Relaxed surfaces of MnFeIr2 (Cmcm)

Miller indices refer to the conventional cell with roughly a = 5.6 Å, b = 8.9 Å, c = 4.3 Å. A slab's termination, or an adsorbate's site, needn't be the most stable one. Unless it was free, the lattice is the bulk crystal's, which may come from another functional.

A (001) slab (4 Fe, 8 Ir and 4 Mn atoms, net moment 0.6 μB), relaxed in r2SCAN:
16
Lattice="5.2709 0 0 -2.2228 4.7793 0 0 0 20.7525" pbc="T T F"
Mn -1.626 4.399 6.882
Fe 2.193 1.963 7.053
Ir -0.446 2.024 7.304
Ir 1.025 4.33 7.304
Ir 1.478 0.739 9.203
Ir 3.001 3.128 9.203
Mn 4.134 0.725 9.382
Fe 0.386 3.115 9.418
Fe 2.662 1.664 11.334
Mn -1.086 4.054 11.37
Ir 0.047 1.652 11.55
Ir 1.57 4.04 11.55
Ir 2.024 0.449 13.449
Ir 3.494 2.755 13.449
Fe 0.855 2.817 13.699
Mn 4.674 0.381 13.87

A (001) slab with N added as an adsorbate (12 Fe, 24 Ir, 12 Mn and 1 N atoms, net moment 2.8 μB), relaxed in r2SCAN with the first 24 atoms held:
49
Lattice="-7.4937 4.7793 0 -0.8254 -9.5587 0 0 0 20.7525" pbc="T T F"
Mn -2.451 -5.16 5.632
Mn -4.674 -0.381 5.632
Mn -6.897 4.399 5.632
Fe -6.126 -2.817 5.803
Fe -0.855 -2.817 5.803
Fe -3.078 1.963 5.803
Ir -1.271 -7.534 6.054
Ir -5.072 -5.229 6.054
Ir -3.494 -2.755 6.054
Ir -7.295 -0.449 6.054
Ir -2.024 -0.449 6.054
Ir -5.717 2.024 6.054
Ir -3.095 -6.431 7.953
Ir -6.841 -4.04 7.953
Ir -1.57 -4.04 7.953
Ir -5.318 -1.652 7.953
Ir -3.793 0.739 7.953
Ir -7.541 3.128 7.953
Mn -4.185 -4.054 8.132
Mn -6.408 0.725 8.132
Mn -1.137 0.725 8.132
Fe -7.933 -1.664 8.168
Fe -2.662 -1.664 8.168
Fe -4.885 3.115 8.168
Mn -7.15 -5.481 10.149
Mn -1.89 -5.498 10.106
Fe -5.661 -3.156 10.121
Fe -0.379 -3.13 10.067
Mn -4.119 -0.726 10.096
Fe -2.61 1.646 10.066
Ir -0.782 -7.897 10.274
Ir -4.505 -5.523 10.294
Ir -2.994 -3.12 10.283
Ir -6.73 -0.765 10.309
Ir -1.444 -0.738 10.312
Ir -5.228 1.642 10.286
Ir -2.676 -6.764 12.155
Ir -1.065 -4.307 12.192
Ir -4.818 -1.953 12.172
Ir -3.288 0.463 12.183
Ir -7.111 2.744 12.178
Ir -6.278 -4.374 12.296
Fe -2.239 -1.935 12.448
Fe -4.459 2.821 12.438
Fe -7.579 -1.899 12.511
Mn -3.678 -4.365 12.591
Mn -5.914 0.415 12.608
Mn -0.701 0.417 12.656
N -7.514 -3.519 13.427

A (001) slab with N added as an adsorbate (12 Fe, 24 Ir, 12 Mn and 1 N atoms, net moment 2.4 μB), relaxed in r2SCAN with the first 24 atoms held:
49
Lattice="-7.4937 4.7793 0 -0.8254 -9.5587 0 0 0 20.7525" pbc="T T F"
Mn -2.451 -5.16 5.632
Mn -4.674 -0.381 5.632
Mn -6.897 4.399 5.632
Fe -6.126 -2.817 5.803
Fe -0.855 -2.817 5.803
Fe -3.078 1.963 5.803
Ir -1.271 -7.534 6.054
Ir -5.072 -5.229 6.054
Ir -3.494 -2.755 6.054
Ir -7.295 -0.449 6.054
Ir -2.024 -0.449 6.054
Ir -5.717 2.024 6.054
Ir -3.095 -6.431 7.953
Ir -6.841 -4.04 7.953
Ir -1.57 -4.04 7.953
Ir -5.318 -1.652 7.953
Ir -3.793 0.739 7.953
Ir -7.541 3.128 7.953
Mn -4.185 -4.054 8.132
Mn -6.408 0.725 8.132
Mn -1.137 0.725 8.132
Fe -7.933 -1.664 8.168
Fe -2.662 -1.664 8.168
Fe -4.885 3.115 8.168
Fe -3.428 -7.894 10.101
Mn -1.914 -5.513 10.139
Fe -5.65 -3.113 10.082
Fe -0.375 -3.121 10.078
Mn -4.136 -0.735 10.101
Mn -6.358 4.046 10.114
Ir -0.772 -7.906 10.289
Ir -4.519 -5.522 10.284
Ir -2.984 -3.131 10.28
Ir -6.755 -0.753 10.314
Ir -1.46 -0.738 10.306
Ir -5.207 1.632 10.29
Ir -6.235 -4.384 12.177
Ir -0.977 -4.317 12.189
Ir -4.768 -2.034 12.187
Ir -3.259 0.386 12.184
Ir -7 2.731 12.195
Ir -2.638 -6.778 12.274
Fe -2.143 -1.992 12.44
Fe -4.388 2.777 12.439
Fe -7.344 -2.031 12.519
Mn -3.619 -4.391 12.589
Mn -5.842 0.35 12.617
Mn -0.54 0.307 12.648
N -1.334 -7.508 13.401

A (001) slab with O added as an adsorbate (12 Fe, 24 Ir, 12 Mn and 1 O atoms, net moment 2.7 μB), relaxed in r2SCAN with the first 24 atoms held:
49
Lattice="-7.4937 4.7793 0 -0.8254 -9.5587 0 0 0 20.7525" pbc="T T F"
Mn -2.451 -5.16 5.632
Mn -4.674 -0.381 5.632
Mn -6.897 4.399 5.632
Fe -6.126 -2.817 5.803
Fe -0.855 -2.817 5.803
Fe -3.078 1.963 5.803
Ir -1.271 -7.534 6.054
Ir -5.072 -5.229 6.054
Ir -3.494 -2.755 6.054
Ir -7.295 -0.449 6.054
Ir -2.024 -0.449 6.054
Ir -5.717 2.024 6.054
Ir -3.095 -6.431 7.953
Ir -6.841 -4.04 7.953
Ir -1.57 -4.04 7.953
Ir -5.318 -1.652 7.953
Ir -3.793 0.739 7.953
Ir -7.541 3.128 7.953
Mn -4.185 -4.054 8.132
Mn -6.408 0.725 8.132
Mn -1.137 0.725 8.132
Fe -7.933 -1.664 8.168
Fe -2.662 -1.664 8.168
Fe -4.885 3.115 8.168
Fe -3.422 -7.884 10.064
Mn -1.903 -5.518 10.099
Fe -5.642 -3.115 10.07
Fe -0.357 -3.098 10.119
Mn -4.131 -0.742 10.103
Mn -6.361 4.02 10.139
Ir -0.761 -7.94 10.313
Ir -4.515 -5.512 10.288
Ir -2.967 -3.133 10.315
Ir -6.746 -0.751 10.287
Ir -1.486 -0.739 10.28
Ir -5.225 1.642 10.301
Ir -2.601 -6.797 12.188
Ir -1.064 -4.372 12.175
Ir -6.297 -4.285 12.18
Ir -4.828 -2.007 12.195
Ir -3.292 0.494 12.153
Ir -6.933 2.734 12.271
Fe -5.233 -6.718 12.441
Fe -7.481 -1.954 12.448
Fe -2.257 -1.921 12.512
Mn -3.675 -4.393 12.609
Mn -5.891 0.373 12.598
Mn -0.656 0.417 12.659
O -0.794 -1.266 13.533

A (001) slab with O added as an adsorbate (12 Fe, 24 Ir, 12 Mn and 1 O atoms, net moment 2.6 μB), relaxed in r2SCAN with the first 24 atoms held:
49
Lattice="-7.4937 4.7793 0 -0.8254 -9.5587 0 0 0 20.7525" pbc="T T F"
Mn -2.451 -5.16 5.632
Mn -4.674 -0.381 5.632
Mn -6.897 4.399 5.632
Fe -6.126 -2.817 5.803
Fe -0.855 -2.817 5.803
Fe -3.078 1.963 5.803
Ir -1.271 -7.534 6.054
Ir -5.072 -5.229 6.054
Ir -3.494 -2.755 6.054
Ir -7.295 -0.449 6.054
Ir -2.024 -0.449 6.054
Ir -5.717 2.024 6.054
Ir -3.095 -6.431 7.953
Ir -6.841 -4.04 7.953
Ir -1.57 -4.04 7.953
Ir -5.318 -1.652 7.953
Ir -3.793 0.739 7.953
Ir -7.541 3.128 7.953
Mn -4.185 -4.054 8.132
Mn -6.408 0.725 8.132
Mn -1.137 0.725 8.132
Fe -7.933 -1.664 8.168
Fe -2.662 -1.664 8.168
Fe -4.885 3.115 8.168
Fe -3.426 -7.896 10.096
Mn -1.907 -5.512 10.131
Fe -5.652 -3.111 10.076
Fe -0.379 -3.115 10.077
Mn -4.139 -0.733 10.106
Mn -6.359 4.049 10.107
Ir -0.773 -7.905 10.288
Ir -4.513 -5.52 10.304
Ir -2.991 -3.126 10.286
Ir -6.76 -0.749 10.317
Ir -1.469 -0.726 10.314
Ir -5.218 1.642 10.292
Ir -2.713 -6.732 12.228
Ir -6.282 -4.353 12.167
Ir -1.026 -4.295 12.187
Ir -4.836 -2.014 12.187
Ir -3.289 0.413 12.182
Ir -7.052 2.767 12.189
Fe -2.194 -1.958 12.449
Fe -4.435 2.808 12.445
Fe -7.437 -1.982 12.529
Mn -3.66 -4.355 12.608
Mn -5.886 0.384 12.614
Mn -0.584 0.366 12.662
O -1.389 -7.495 13.532

A (001) slab (12 Fe, 24 Ir and 12 Mn atoms, net moment 2.1 μB), relaxed in r2SCAN with the first 24 atoms held:
48
Lattice="-7.4937 4.7793 0 -0.8254 -9.5587 0 0 0 20.7525" pbc="T T F"
Mn -2.451 -5.16 5.632
Mn -4.674 -0.381 5.632
Mn -6.897 4.399 5.632
Fe -6.126 -2.817 5.803
Fe -0.855 -2.817 5.803
Fe -3.078 1.963 5.803
Ir -1.271 -7.534 6.054
Ir -5.072 -5.229 6.054
Ir -3.494 -2.755 6.054
Ir -7.295 -0.449 6.054
Ir -2.024 -0.449 6.054
Ir -5.717 2.024 6.054
Ir -3.095 -6.431 7.953
Ir -6.841 -4.04 7.953
Ir -1.57 -4.04 7.953
Ir -5.318 -1.652 7.953
Ir -3.793 0.739 7.953
Ir -7.541 3.128 7.953
Mn -4.185 -4.054 8.132
Mn -6.408 0.725 8.132
Mn -1.137 0.725 8.132
Fe -7.933 -1.664 8.168
Fe -2.662 -1.664 8.168
Fe -4.885 3.115 8.168
Fe -3.422 -7.901 10.085
Mn -1.903 -5.511 10.122
Fe -5.645 -3.122 10.084
Fe -0.374 -3.122 10.085
Mn -4.126 -0.731 10.123
Mn -6.349 4.047 10.123
Ir -0.765 -7.916 10.294
Ir -4.514 -5.526 10.293
Ir -2.988 -3.136 10.294
Ir -6.737 -0.748 10.293
Ir -1.466 -0.748 10.293
Ir -5.212 1.644 10.293
Ir -2.566 -6.829 12.2
Ir -6.256 -4.352 12.198
Ir -0.985 -4.353 12.198
Ir -4.787 -2.05 12.199
Ir -3.207 0.426 12.199
Ir -7.011 2.729 12.199
Fe -5.207 -6.762 12.448
Fe -7.43 -1.985 12.447
Fe -2.158 -1.985 12.447
Mn -3.607 -4.423 12.614
Mn -5.83 0.355 12.613
Mn -0.559 0.356 12.614
